Relaxed structures: amorphous SiO2/HfO2 with an oxide layer of 75% In and 25% Y

Each slab has the added oxide between SiO2 below and HfO2 above. Learned potentials melted, quenched and relaxed it. DFT then relaxed only its middle, for up to 12 steps.

A slab (Hf24In6O108Si24Y2), relaxed in r2SCAN:
164
Lattice="10.5 0 0 0 10.5 0 0 0 29" pbc="T T F"
O 5.676 0.878 5.107
O 5.989 3.707 5.239
O 4.788 8.552 5.323
O 7.83 5.786 5.515
O 5.156 6.067 5.87
Si 5.198 10.013 5.926
Si 5.959 2.256 5.989
Si 6.423 5.077 6.016
O -0.001 6.681 5.962
O 2.629 6.923 6.002
Si 4.192 7.309 6.229
O 2.158 2.069 6.384
O 1.403 4.589 6.379
Si 8.938 6.659 6.37
O 8.448 8.192 6.363
O 8.978 0.225 6.598
O 7.445 2.252 6.613
O 3.774 10.405 6.596
Si 1.363 6.176 6.702
O 10.113 2.678 6.905
O 6.44 9.789 6.947
O 4.737 2.256 7.09
Si 1.163 3.161 7.065
Si 3.377 1.341 7.179
Si 8.837 1.728 7.21
Si 8.029 9.513 7.155
O 6.666 4.734 7.609
O 4.245 7.67 7.827
O 8.926 6.031 7.88
O 1.363 6.406 8.33
O 6.693 7.176 8.45
O 1.645 3.34 8.621
Si 7.486 5.762 8.564
O 2.813 1.052 8.677
O 8.643 1.626 8.818
O 8.263 9.516 8.766
Si 5.213 7.354 9.067
Si 2.018 2.081 9.609
O 3.923 6.391 9.711
Si 2.26 6.689 9.723
O 0.597 1.451 9.938
O 7.641 5.061 9.982
Si 9.536 1.467 10.181
O 5.383 8.311 10.345
Si 8.002 9.747 10.333
O 1.846 8.165 10.421
O 6.727 0.12 10.787
O 9.305 0.03 10.875
O 2.905 2.185 10.941
O 1.733 5.634 10.863
O 7.908 8.273 11.045
O 9.178 2.655 11.219
Si 6.394 7.93 11.545
Si 7.589 5.234 11.568
O 6.444 6.326 11.866
O 2.895 10.078 11.948
Si 1.976 8.728 11.993
O 9.016 5.719 12.162
Si 3.029 1.209 12.273
O 7.201 3.842 12.36
Si 2.278 5.794 12.387
Si 8.514 2.833 12.669
O 2.62 7.385 12.7
In 6.262 0.25 12.761
O 3.461 4.839 12.762
O 4.562 1.486 12.866
O 6.077 8.617 12.944
O 0.661 9.078 12.989
O 1.839 1.681 13.223
O 8.018 1.498 13.374
O 0.955 5.525 13.405
Si 9.839 5.257 13.513
O 9.53 3.657 13.656
Y 4.95 3.877 13.824
O 8.735 9.294 14.341
Si 10.352 9.434 14.373
O 5.981 5.666 14.46
Y 7.499 7.35 14.456
O 9.357 6.137 14.733
O 6.48 0.042 14.909
O 10.364 0.521 14.937
In 1.786 1.499 15.22
O 3.67 2.744 15.239
Hf 8.233 0.86 15.415
O 6.757 2.561 15.595
In 1.495 6.64 15.605
O 0.338 8.467 15.622
In 4.956 1.15 15.703
O 3.159 7.942 15.659
O 3.172 0.094 15.773
O 3.036 5.246 15.829
In 4.698 6.541 15.807
O 6.297 7.898 16.052
O 1.339 2.576 17.034
O 8.782 2.17 17.054
In 3.274 3.677 17.196
O 0.742 5.276 17.238
Hf 3.169 9.178 17.244
O 8.277 10.193 17.225
O 5.388 5.015 17.293
Hf 6.805 3.453 17.429
O 4.955 2.44 17.522
O 8.449 4.737 17.497
O 8.546 7.688 17.524
O 1.304 10.25 17.503
O 5.12 10.235 17.461
Hf 10.158 3.57 17.732
Hf 6.674 8.739 17.803
Hf 10.313 8.725 17.822
O 1.684 7.743 17.895
O 4.554 7.71 18.044
Hf 8.499 0.902 18.931
Hf 1.521 1.042 19.01
Hf 4.931 1.038 19.023
O 6.876 2.09 18.973
Hf 1.312 6.103 18.986
Hf 5.112 6.05 19.011
Hf 8.451 6.185 18.958
O 3.125 2.173 19.088
O 10.229 2.102 19.169
O 3.177 5.147 19.224
O 6.758 7.291 19.231
O 10.185 7.297 19.322
O 10.07 10.005 19.407
O 3.227 10.11 19.372
O 10.235 4.739 19.456
O 6.734 4.769 19.466
O 6.769 10.083 19.468
O 1.459 0.705 21.096
O 4.959 0.709 21.096
O 8.452 0.71 21.097
O 1.46 5.955 21.095
O 4.958 5.958 21.095
O 8.451 5.959 21.096
O 1.464 3.429 21.287
O 4.964 3.432 21.293
O 8.463 3.433 21.293
O 1.465 8.68 21.288
O 4.965 8.682 21.293
O 8.463 8.684 21.293
Hf 3.214 4.547 21.579
Hf 6.712 4.549 21.582
Hf 10.214 4.546 21.579
Hf 3.215 9.796 21.581
Hf 6.713 9.799 21.584
Hf 10.214 9.796 21.58
Hf 1.464 1.96 22.679
Hf 4.964 1.961 22.682
Hf 8.463 1.963 22.682
Hf 1.464 7.209 22.678
Hf 4.964 7.209 22.681
Hf 8.463 7.212 22.681
O 10.211 0.667 23.049
O 10.211 5.917 23.047
O 3.214 0.666 23.052
O 6.709 0.67 23.056
O 3.212 3.108 23.106
O 6.715 3.111 23.108
O 10.216 3.108 23.106
O 3.213 5.915 23.051
O 6.709 5.919 23.054
O 3.213 8.357 23.107
O 6.715 8.361 23.108
O 10.216 8.357 23.105

A slab (Hf24In6O108Si24Y2), relaxed in r2SCAN:
164
Lattice="10.5 0 0 0 10.5 0 0 0 29" pbc="T T F"
O 1.223 1.496 5.339
O 0.797 4.043 5.332
O 8.543 4.627 5.308
O 10.306 6.548 5.33
O 3.434 2.932 5.623
O 5.775 4.204 5.569
O 0.224 9.252 5.668
Si 10.056 5 5.812
Si 1.808 2.898 5.948
Si 1.114 0.074 6.12
Si 7.151 4.893 6.132
O 6.842 6.506 6.164
O 2.092 7.518 6.16
Si 0.482 7.724 6.212
O 2.669 10.062 6.173
Si 4.738 3.371 6.526
O 4.549 8.046 6.47
Si 3.081 8.616 6.808
Si 5.918 7.465 7.101
O 5.706 2.26 7.296
O 10.038 4.964 7.443
O 0.391 0.531 7.488
O 1.788 3.089 7.585
O 7.397 4.171 7.579
O 6.677 8.809 7.583
O 8.363 1.619 7.673
O 4.088 4.281 7.722
O 0.072 7.45 7.787
Si 7.131 2.637 8.063
Si 9.507 0.617 8.296
O 1.87 5.605 8.447
O 5.611 6.534 8.393
O 2.691 8.867 8.373
O 8.942 9.605 8.4
Si 2.647 4.184 8.458
Si 0.286 5.98 8.468
Si 7.537 9.067 8.928
O 6.896 2.576 9.632
O 7.587 7.615 9.691
O 9.72 1.116 9.829
Si 6.455 6.44 9.814
O 2.945 3.908 10.03
O 10.246 5.995 9.966
Si 2.627 8.972 9.991
O 6.953 10.045 10.101
O 7.297 5.1 10.151
O 0.597 3.163 10.528
O 1.667 7.758 10.503
O 2.141 10.427 10.53
O 4.096 8.707 10.581
Si 7.3 3.631 10.782
Si 9.95 2.134 11.044
O 5.419 6.563 11.046
Si 0.612 6.736 11.133
Si 1.83 3.955 11.195
O 8.708 3.1 11.392
Si 6.876 9.932 11.734
O 1.377 5.414 11.832
Si 4.738 7.837 11.8
O 6.237 3.462 11.959
O 10.104 7.544 12.042
O 6.177 0.825 12.221
In 2.141 0.995 12.212
O 5.959 8.764 12.328
O 0.002 1.364 12.384
O 8.354 9.596 12.37
O 2.292 3.108 12.488
Si 6.148 2.241 13.008
O 3.703 7.524 12.953
Si 9.135 8.329 13.091
O 4.734 2.674 13.77
O 8.304 7.205 13.838
O 7.261 2.173 14.146
O 2.093 0.755 14.249
O 10.18 8.961 14.194
Y 1.547 4.347 14.326
O 6.19 5.082 14.327
In 0.035 0.457 14.432
Si 4.969 4.144 14.644
O 3.59 4.992 14.59
O 1.355 6.344 14.83
In 3.413 7.19 14.939
In 7.168 6.472 15.474
In 10.142 7.1 15.615
O 9.181 1.029 15.755
Y 3.623 1.48 15.845
O 9.005 5.261 15.847
O 5.536 0.278 15.863
O 5.377 7.7 15.93
Hf 7.263 1.347 15.951
O 1.879 3.101 16.066
O 5.125 3.359 16.06
O 2.517 8.567 16.152
O 8.381 8.043 16.42
Hf 5.416 9.151 17.326
O 7.15 2.661 17.485
O 3.548 0.023 17.616
In 8.87 4.109 17.615
O 0.236 7.689 17.605
O 7.365 0.002 17.658
O 6.97 5.333 17.682
O 0.35 4.877 17.846
O 3.698 5.169 17.794
O 3.8 2.57 17.919
Hf 2.091 3.851 17.933
O 0.215 10.211 17.866
Hf 1.999 8.977 17.975
Hf 5.444 3.91 18.059
Hf 8.913 9.007 18.051
O 4.031 8.126 18.428
O 6.772 8.167 18.514
O 9.16 2.334 18.923
O 1.674 2.348 19.162
Hf 0.165 1.07 19.349
Hf 3.761 1.124 19.331
Hf 7.265 1.291 19.275
Hf 0.211 6.373 19.259
Hf 3.588 6.45 19.372
Hf 7.297 6.465 19.36
O 1.857 7.572 19.491
O 9.052 7.612 19.494
O 5.656 2.57 19.561
O 5.464 0.001 19.674
O 8.908 5.127 19.712
O 2.006 5.086 19.799
O 5.446 5.404 19.765
O 2.055 10.371 19.795
O 8.879 10.402 19.818
O 0.205 1.065 21.442
O 3.711 1.061 21.437
O 7.216 1.062 21.437
O 3.721 6.316 21.442
O 7.215 6.315 21.446
O 0.215 6.317 21.451
O 0.212 3.791 21.64
O 3.715 3.788 21.628
O 7.215 3.787 21.637
O 0.21 9.037 21.643
O 3.711 9.036 21.636
O 7.215 9.034 21.638
Hf 1.966 4.907 21.927
Hf 5.465 4.905 21.925
Hf 8.963 4.906 21.932
Hf 1.961 10.154 21.925
Hf 5.463 10.15 21.919
Hf 8.961 10.154 21.926
Hf 0.211 2.318 23.027
Hf 3.713 2.319 23.019
Hf 7.212 2.314 23.023
Hf 0.212 7.57 23.036
Hf 3.714 7.567 23.029
Hf 7.213 7.567 23.033
O 1.961 1.026 23.393
O 5.464 1.022 23.389
O 8.959 1.023 23.4
O 1.966 3.467 23.448
O 5.46 3.464 23.449
O 1.971 6.275 23.401
O 5.464 6.272 23.402
O 8.962 6.274 23.408
O 8.96 3.466 23.456
O 1.962 8.718 23.457
O 5.462 8.716 23.453
O 8.96 8.718 23.461

A slab (Hf24In6O108Si24Y2), relaxed in r2SCAN:
164
Lattice="10.5 0 0 0 10.5 0 0 0 29" pbc="T T F"
O 4.267 8.167 5.309
O 4.216 2.88 5.438
O 5.078 5.465 5.363
O 3.462 0.288 5.552
O 9.48 2.924 5.75
O 1.594 2.156 5.832
O 6.843 3.628 5.802
O 1.657 8.867 5.948
Si 5.203 6.975 5.988
Si 3.172 1.799 6.109
Si 5.261 3.991 6.063
O 6.788 7.422 6.091
Si 3.259 9.254 6.06
O 10.28 0.239 6.185
O 8.656 5.58 6.272
O 9.494 8.159 6.321
Si 0.085 1.847 6.381
Si 8.335 3.964 6.376
Si 0.212 9.227 6.672
Si 8.275 7.118 6.753
O 4.516 6.729 7.428
O 3.715 9.208 7.63
O 3.427 1.845 7.72
O 4.916 3.97 7.675
O 0.013 2.103 7.982
O 8.313 3.641 7.957
O 0.502 9.185 8.29
O 8.092 7.309 8.373
Si 3.869 7.798 8.428
Si 4.4 2.756 8.648
Si 9.313 2.744 8.851
O 2.362 7.375 8.856
O 5.733 1.923 9.043
O 10.421 6.71 9.215
Si 0.954 7.966 9.296
O 8.242 1.88 9.742
Si 8.888 6.901 9.704
O 4.713 7.792 9.788
O 3.5 3.122 9.901
O 10.122 3.616 9.973
Si 6.76 2.317 10.273
O 8.225 5.605 10.341
O 6.51 3.859 10.784
O 0.963 8.467 10.839
O 8.876 8.009 10.883
O 3.635 0.734 11.235
O 1.391 2.101 11.163
Si 2.992 2.22 11.155
Si 4.617 7.264 11.313
Si 0.325 3.319 11.396
Si 7.102 5.241 11.444
O 6.474 1.49 11.64
O 3.464 6.107 11.581
O 5.992 6.443 11.591
Si 10.106 8.654 11.753
O 1.213 4.649 11.871
O 9.821 10.192 11.898
O 4.385 8.695 12.114
O 3.414 3.3 12.319
Si 2.778 4.825 12.331
Si 3.801 10.177 12.502
O 9.791 2.922 12.56
O 7.798 5.093 12.897
In 9.41 1.052 13.245
Si 6.208 1.501 13.235
O 10.247 7.826 13.186
O 2.467 10.254 13.402
O 4.853 0.572 13.477
In 9.327 6.035 13.839
O 7.449 0.627 13.87
O 2.921 5.124 13.917
O 6.142 2.821 14.134
O 3.005 7.7 14.372
O 5.317 6.249 14.819
Si 3.68 6.346 14.781
O 10.436 0.093 14.868
In 3.026 1.05 15.002
Y 1.185 8.597 15.049
O 1.162 2.333 15.068
O 0.184 5.684 15.378
O 8.006 6.156 15.543
Y 6.456 4.385 15.599
Si 0.042 1.405 15.812
O 9.072 2.132 15.875
O 3.636 2.757 15.935
In 1.814 4.187 15.854
In 6.611 7.804 15.89
In 7.019 0.525 15.956
O 8.134 9.285 16.043
O 5.37 9.585 15.995
O 2.527 9.888 16.14
O 3.166 5.805 16.21
O 0.001 7.909 17.07
Hf 9.556 5.968 17.188
O 5.916 1.615 17.327
O 0.389 1.131 17.374
O 0.119 4.098 17.441
Hf 4.008 9.386 17.517
O 8.021 4.293 17.586
O 5.328 4.431 17.559
O 5.314 7.467 17.574
O 8.033 7.452 17.863
O 2.783 7.768 17.873
Hf 9.053 9.235 17.924
O 8.242 0.684 17.963
Hf 4.09 2.613 18.005
Hf 9.223 2.576 18.038
O 2.704 4.21 17.957
O 3.269 0.781 18.058
Hf 3.9 5.997 18.166
O 0.14 6.096 18.992
O 5.49 9.661 18.985
O 0.179 9.571 19.135
Hf 1.533 0.758 19.238
Hf 6.579 0.857 19.242
Hf 1.31 7.841 19.236
Hf 1.216 4.255 19.316
Hf 6.639 4.347 19.273
Hf 6.588 7.638 19.312
O 0.122 2.497 19.492
O 5.404 2.57 19.565
O 5.321 5.973 19.625
O 2.638 2.529 19.736
O 7.93 2.61 19.671
O 7.916 9.344 19.7
O 2.571 6.019 19.761
O 7.822 5.952 19.813
O 2.605 9.505 19.761
O 1.468 0.759 21.389
O 6.718 0.756 21.389
O 1.468 4.257 21.39
O 6.715 4.258 21.391
O 1.468 7.758 21.388
O 6.718 7.754 21.388
O 3.995 0.758 21.59
O 9.248 0.755 21.589
O 3.996 4.261 21.589
O 9.246 4.252 21.59
O 3.997 7.758 21.587
O 9.246 7.755 21.586
Hf 2.885 2.509 21.873
Hf 8.135 2.504 21.875
Hf 2.884 6.01 21.874
Hf 8.135 6.005 21.873
Hf 2.885 9.507 21.874
Hf 8.136 9.506 21.873
Hf 0.224 0.753 22.976
Hf 5.471 0.756 22.976
Hf 0.221 4.253 22.976
Hf 5.47 4.258 22.977
Hf 0.221 7.754 22.975
Hf 5.473 7.756 22.975
O 1.519 2.505 23.347
O 6.766 2.506 23.345
O 1.519 6.008 23.347
O 6.77 6.009 23.348
O 1.519 9.506 23.347
O 6.768 9.509 23.345
O 4.325 2.51 23.402
O 9.578 2.503 23.401
O 4.328 6.01 23.401
O 9.579 6.004 23.398
O 4.327 9.507 23.4
O 9.578 9.504 23.4

A slab (Hf24In6O108Si24Y2), relaxed in r2SCAN:
164
Lattice="10.5 0 0 0 10.5 0 0 0 29" pbc="T T F"
O 6.141 0.869 5.247
O 5.346 5.989 5.425
O 4.824 8.987 5.368
O 8.602 1.873 5.534
O 6.362 3.542 5.473
O 3.577 0.885 5.867
Si 7.016 2.098 5.874
Si 4.957 0.007 5.975
O 0.947 1.643 6.008
O 10.083 3.88 5.997
Si 5.143 7.518 6.035
O 1.465 5.712 6.101
O 9.335 6.486 6.058
Si 9.977 2.309 6.343
Si 5.979 4.816 6.403
O 6.708 7.78 6.515
Si 10.425 5.354 6.553
Si 2.174 0.802 6.688
O 1.809 9.721 6.659
Si 7.979 6.825 6.933
O 3.753 7.246 6.898
O 7.331 5.355 7.122
Si 2.366 6.455 7.252
O 6.782 2.084 7.486
O 5.356 10.391 7.572
O 5.014 4.557 7.684
O 1.222 7.476 7.797
O 9.706 1.882 7.889
Si 1.21 9.049 8.007
O 10.347 5.186 8.168
Si 6.513 0.741 8.343
O 2.41 1.189 8.284
O 8.545 7.534 8.253
O 10.334 9.829 8.282
O 2.702 5.34 8.379
O 7.905 10.429 8.362
Si 9.359 0.531 8.723
Si 4.13 4.897 9
O 2.098 9.463 9.343
Si 2.326 0.54 9.739
O 6.051 1.327 9.743
O 4.177 3.416 9.764
Si 10.076 4.877 9.753
Si 8.837 7.463 9.837
O 9.819 3.351 10.195
O 4.51 5.945 10.204
O 8.842 5.867 10.204
O 9.293 0.82 10.293
O 10.334 7.998 10.309
Si 4.773 2.042 10.435
O 3.7 0.837 10.487
O 1.23 1.434 10.505
O 0.848 5.286 10.683
O 7.835 8.41 10.699
Si 10.267 1.957 10.939
Si 4.149 6.263 11.791
Si 0.331 8.388 11.796
O 5.324 2.3 11.92
O 3.798 7.823 11.984
O 1.629 9.315 11.972
Si 1.221 5.49 12.229
Si 7.948 9.012 12.227
O 2.828 5.413 12.277
O 10.147 1.968 12.507
O 9.579 9.037 12.606
O 0.666 7.007 12.659
O 7.46 10.489 12.652
O 5.315 5.791 12.808
Si 3.026 9.006 12.817
O 3.944 10.254 13.007
O 7.175 7.963 13.147
In 5.746 3.785 13.205
O 0.52 4.591 13.352
In 5.555 0.76 13.629
O 7.492 4.698 13.808
In 8.918 1.202 13.863
O 7.07 2.138 14.209
O 2.48 8.474 14.276
O 4.46 2.621 14.422
Hf 7.142 6.506 14.465
Si 0.301 4.098 14.92
O 9.644 2.97 15.066
Y 0.54 7.422 15.095
O 8.785 7.55 15.269
O 1.728 3.611 15.439
O 5.888 10.231 15.425
In 7.7 3.505 15.633
O 9.124 0.142 15.683
O 5.783 7.289 15.687
O 10.287 5.42 15.762
In 3.85 7.924 15.789
In 7.559 9.133 15.849
O 2.321 6.454 15.934
Hf 3.62 3.432 15.963
O 5.028 4.74 16.28
O 7.595 5.427 16.348
O 3.92 9.326 17.27
O 4.086 2.113 17.372
O 7.557 2.328 17.407
Y 5.402 0.393 17.512
O 0.321 1.948 17.547
O 0.377 7.533 17.454
Hf 9.146 0.92 17.627
Hf 9.138 6.181 17.639
O 7.481 7.521 17.642
Hf 5.93 5.95 17.73
O 7.453 10.114 17.758
Hf 1.966 6.002 17.866
O 3.986 6.767 17.887
O 2.606 4.139 18.182
O 0.172 4.976 18.45
O 7.895 5.024 18.735
O 5.47 4.356 18.962
O 9.606 9.98 18.96
Hf 0.591 3.079 19.072
Hf 3.888 8.461 19.145
Hf 3.966 2.994 19.202
Hf 7.269 3.247 19.237
Hf 0.499 8.624 19.265
Hf 7.351 8.666 19.265
O 2.199 9.552 19.299
O 5.531 9.634 19.359
O 5.694 1.885 19.633
O 9.154 2.232 19.561
O 2.095 7.009 19.635
O 5.852 7.14 19.627
O 9.202 7.316 19.602
O 2.211 2.068 19.742
O 0.443 3.107 21.324
O 3.937 3.11 21.322
O 7.445 3.107 21.321
O 0.442 8.357 21.319
O 3.937 8.359 21.319
O 7.445 8.357 21.316
O 0.446 0.581 21.513
O 3.945 0.584 21.513
O 7.446 0.582 21.515
O 0.448 5.829 21.515
O 3.945 5.833 21.514
O 7.447 5.831 21.508
Hf 2.195 1.701 21.806
Hf 5.696 1.699 21.805
Hf 9.197 1.699 21.806
Hf 5.697 6.949 21.8
Hf 9.197 6.948 21.802
Hf 2.195 6.95 21.805
Hf 0.446 4.364 22.908
Hf 3.945 4.367 22.905
Hf 7.447 4.365 22.901
Hf 0.445 9.612 22.904
Hf 3.944 9.616 22.903
Hf 7.446 9.611 22.902
O 2.196 0.265 23.332
O 5.695 0.263 23.331
O 9.196 0.262 23.333
O 2.194 3.074 23.278
O 5.694 3.075 23.273
O 9.196 3.071 23.276
O 2.198 5.516 23.335
O 5.698 5.515 23.328
O 9.194 5.514 23.331
O 2.193 8.323 23.274
O 5.695 8.323 23.268
O 9.195 8.32 23.271

A slab (Hf24In6O108Si24Y2), relaxed in r2SCAN:
164
Lattice="10.5 0 0 0 10.5 0 0 0 29" pbc="T T F"
O 1.266 4.502 5.272
O 9.204 5.132 5.449
O 0.423 7.21 5.381
O 2.024 1.841 5.598
O 6.231 4.824 5.637
O 7.524 7.031 5.706
O 1.295 9.807 5.665
Si 0.225 5.643 5.837
O 9.134 9.117 5.82
O 6.347 9.361 5.787
O 3.734 3.728 5.981
Si 7.704 5.474 6.044
Si 2.143 3.384 6.101
Si 0.193 8.676 6.106
O 3.873 10.435 6.189
Si 2.305 0.413 6.331
Si 7.675 8.526 6.267
Si 4.957 4.532 6.666
Si 5.14 9.681 6.862
O 4.251 5.845 7.304
O 0.579 5.734 7.431
O 1.551 3.405 7.643
O 7.866 5.01 7.592
O 4.654 8.32 7.601
O 0.396 8.59 7.697
O 2.048 0.667 7.915
O 5.615 3.677 7.882
O 7.579 8.41 7.893
O 5.914 10.472 8.064
O 7.849 2.363 8.332
Si 7.139 3.821 8.412
Si 4.088 7.032 8.391
Si 1.022 4.642 8.555
O 2.556 7.418 8.742
Si 7.001 9.549 8.887
Si 1.189 8.236 9.045
O 8.327 10.402 9.148
O 10.337 1.424 9.189
Si 1.296 0.708 9.318
Si 8.725 1.427 9.343
O 2.404 4.951 9.42
O 10.452 4.316 9.774
O 4.596 6.475 9.808
O 1.335 9.669 9.829
O 6.926 4.175 9.974
O 0.424 7.345 10.134
O 6.4 8.938 10.238
O 2.176 1.561 10.362
Si 3.441 5.543 10.543
O 8.273 1.8 10.834
O 4.416 4.399 11.211
Si 6.072 4.287 11.341
Si 0.162 4.348 11.424
O 2.544 6.499 11.516
Si 1.004 7.053 11.639
Si 2.072 2.169 11.845
O 1.636 3.72 11.771
Si 6.547 9.095 11.862
O 0.045 5.815 12.05
O 6.493 0.225 12.132
Si 7.351 1.573 12.129
O 6.642 5.538 12.118
O 6.292 2.841 12.201
O 9.652 3.467 12.326
O 7.922 8.481 12.393
O 5.176 8.466 12.5
O 0.732 1.368 12.574
O 3.351 1.825 12.72
O 0.799 8.272 12.686
Si 9.941 2.201 13.309
O 8.465 1.47 13.356
In 9.394 8.412 13.795
Y 1.971 10.202 13.861
Si 4.659 8.027 13.996
In 6.995 5.802 14.052
O 3.599 6.803 14.063
In 4.633 2.752 14.16
O 3.877 9.321 14.626
O 8.85 6.517 14.705
O 6.027 7.553 14.746
O 10.438 2.417 14.797
O 6.161 4.088 14.798
O 0.872 5.013 14.921
O 0.337 9.545 15.044
O 5.76 1.24 15.147
O 2.663 1.293 15.215
O 3.262 3.89 15.329
O 8.233 9.386 15.302
Hf 2.664 5.861 15.554
Hf 1.509 2.908 15.951
Hf 7.378 0.461 16.181
In 4.188 0.28 16.256
Hf 10.126 5.856 16.258
O 1.176 7.204 16.507
In 7.136 7.875 16.546
Y 6.697 3.868 16.937
O 8.033 2.112 17
Hf 10.195 9.157 16.956
O 3.736 6.559 17.054
O 6.361 6.115 17.151
O 9.123 7.545 17.19
O 6.159 9.672 17.201
O 1.279 4.53 17.291
O 8.757 4.814 17.256
O 1.263 1.601 17.457
O 8.871 10.439 17.681
O 5.064 1.47 17.879
O 3.302 9.844 17.855
O 4.95 4.186 18.257
In 2.563 7.77 18.306
O 0.972 9.184 18.481
Hf 5.091 6.143 18.739
Hf 1.703 0.531 19.021
Hf 8.634 1.638 19.006
O 4.758 8.111 19.092
Hf 5.158 10.032 19.143
O 7.313 3.263 19.202
O 10.008 3.306 19.266
Hf 1.329 4.348 19.323
Hf 8.607 4.886 19.328
O 2.826 3.006 19.425
Hf 4.779 2.652 19.452
O 3.006 5.99 19.578
O 6.799 0.698 19.749
O 10.389 5.844 19.721
O 10.368 0.817 19.796
O 6.887 5.979 19.763
O 3.617 0.715 19.875
O 1.591 4.617 21.418
O 5.094 4.609 21.421
O 8.591 4.612 21.418
O 1.586 9.863 21.418
O 5.092 9.86 21.423
O 8.582 9.863 21.421
O 1.591 1.887 21.619
O 5.091 1.884 21.626
O 8.589 1.888 21.622
O 1.589 7.14 21.603
O 5.088 7.133 21.611
O 8.586 7.137 21.608
Hf 3.339 0.773 21.913
Hf 6.84 0.77 21.914
Hf 10.338 0.773 21.907
Hf 3.337 6.02 21.901
Hf 6.838 6.018 21.901
Hf 10.338 6.022 21.896
Hf 1.591 3.359 23.004
Hf 5.093 3.355 23.008
Hf 8.593 3.358 23.006
Hf 1.587 8.603 22.997
Hf 5.089 8.601 23.001
Hf 8.587 8.602 23
O 3.34 2.207 23.44
O 6.842 2.205 23.442
O 10.342 2.207 23.435
O 3.338 4.646 23.373
O 6.843 4.646 23.376
O 10.34 4.648 23.369
O 6.838 7.449 23.428
O 3.335 7.451 23.427
O 10.339 7.452 23.423
O 3.334 9.891 23.375
O 6.837 9.89 23.381
O 10.334 9.892 23.372

A slab (Hf24In6O108Si24Y2), relaxed in r2SCAN:
164
Lattice="10.5 0 0 0 10.5 0 0 0 29" pbc="T T F"
O 4.432 2.27 5.13
O 1.666 3.479 5.247
O 6.175 0.134 5.415
O 7.003 2.709 5.548
O 9.395 3.806 5.474
O 8.606 9.774 5.799
Si 5.783 1.675 5.857
Si 3.135 2.977 5.863
O 7.207 5.324 6.09
O 6.801 7.912 6.072
O 0.163 8.031 6.122
Si 0.353 3.848 6.198
Si 7.929 3.869 6.201
Si 7.053 9.508 6.242
O 0.58 0.2 6.355
O 3.737 4.37 6.428
Si 10.016 9.482 6.538
O 2.503 6.864 6.575
O 0.433 5.36 6.815
O 2.725 1.775 6.869
Si 6.63 6.561 6.977
Si 0.928 6.899 7.028
Si 3.577 5.791 7.174
O 0.365 2.667 7.345
O 5.041 6.431 7.266
Si 1.262 1.297 7.358
O 5.627 1.62 7.492
O 8.175 3.65 7.787
O 6.676 9.743 7.814
O 9.646 9.429 8.107
O 7.392 6.573 8.422
Si 6.426 0.661 8.549
O 2.892 5.455 8.605
O 0.65 7.372 8.583
O 1.536 0.612 8.787
O 7.923 1.244 8.812
Si 8.531 2.687 9.122
Si 10.129 8.495 9.318
O 9.984 2.088 9.699
O 5.568 0.378 9.857
Si 8.091 6.442 9.879
Si 0.497 0.842 10.023
O 9.359 5.377 10.082
O 8.868 7.857 10.068
Si 2.947 5.545 10.218
O 7.727 3.295 10.398
O 0.085 9.721 10.373
O 1.551 4.746 10.573
O 4.422 5.048 10.664
O 6.889 6.191 10.897
O 2.778 6.96 11.009
Si 0.123 5.309 11.138
Si 5.215 0.9 11.337
O 4.146 2.135 11.268
O 1.152 1.153 11.454
Si 5.598 5.575 11.697
O 0.352 6.816 11.729
Si 7.16 3.001 11.897
O 6.576 1.499 11.992
O 6.164 4.174 12.336
O 4.509 10.289 12.278
O 10.342 4.293 12.352
Si 1.852 7.151 12.356
In 2.888 1.478 12.62
O 4.993 6.608 12.741
In 0.513 10.018 12.713
O 1.977 8.692 12.795
O 8.349 2.889 13.016
O 7.208 8.522 13.059
O 9.146 10.415 13.335
In 5.182 8.511 13.396
Si 9.359 4.095 13.607
O 2.078 6.228 13.651
O 1.671 0.797 14.025
O 8.603 5.395 14.064
Si 8.196 9.218 14.064
Hf 8.702 1.472 14.815
O 9.982 3.166 14.793
O 9.244 8.305 14.923
O 4.595 9.534 15.06
O 7.445 10.274 15.063
O 7.176 2.38 15.639
In 2.79 10.479 15.56
Hf 1.988 6.101 15.666
O 6.595 6.664 15.669
O 4.004 1.625 15.896
Hf 8.606 6.338 15.871
O 3.92 6.841 15.923
O 0.084 5.751 16.007
In 5.778 0.371 16.225
O 9.95 0.796 16.157
O 2.313 4.226 16.167
O 1.777 8.87 16.292
Si 5.305 6.176 16.463
In 10.237 9.262 16.729
O 5.241 4.555 16.786
Y 0.17 3.431 16.96
O 8.314 4.821 17.145
Hf 3.579 3.122 17.342
Hf 7.011 3.097 17.537
O 8.891 7.699 17.497
O 2.013 6.734 17.73
O 7.161 0.877 17.778
O 1.909 2.019 17.802
O 4.773 9.829 17.928
O 5.26 6.891 17.974
Hf 3.444 8.194 18.028
O 5.208 2.266 18.153
O 8.893 2.729 18.32
O 9.914 9.843 18.762
O 0.428 4.493 18.868
O 2.26 9.45 18.945
O 3.478 4.549 19.037
O 6.69 4.341 19.229
Hf 8.725 0.92 19.324
Hf 5.579 0.59 19.38
Hf 1.727 5.808 19.445
Hf 8.658 8.248 19.405
Hf 1.826 0.765 19.451
Y 8.813 4.928 19.466
Hf 5.214 5.574 19.502
O 7.342 9.722 19.674
O 7.264 6.86 19.948
O 3.552 7.094 19.901
O 3.637 1.396 19.98
O 0.073 1.631 20.024
O 10.417 6.969 19.953
O 7.048 1.836 20.081
O 1.828 0.474 21.603
O 5.329 0.478 21.603
O 8.836 0.473 21.604
O 1.827 5.723 21.604
O 5.326 5.726 21.602
O 8.836 5.725 21.604
O 1.828 3.002 21.799
O 5.324 3.005 21.796
O 8.825 3.002 21.801
O 1.824 8.252 21.803
O 5.324 8.253 21.799
O 8.821 8.251 21.802
Hf 0.076 1.889 22.087
Hf 3.575 1.89 22.087
Hf 7.074 1.892 22.088
Hf 0.073 7.139 22.09
Hf 3.573 7.141 22.088
Hf 7.072 7.14 22.09
Hf 1.827 4.475 23.188
Hf 5.325 4.476 23.187
Hf 8.828 4.476 23.188
Hf 1.825 9.726 23.189
Hf 5.325 9.727 23.188
Hf 8.825 9.725 23.188
O 0.077 0.519 23.561
O 3.575 0.521 23.559
O 7.077 0.52 23.558
O 0.077 3.329 23.611
O 3.577 3.33 23.613
O 7.073 3.331 23.612
O 0.078 5.77 23.563
O 3.575 5.771 23.561
O 7.076 5.77 23.558
O 0.072 8.579 23.613
O 3.575 8.581 23.614
O 7.071 8.579 23.616
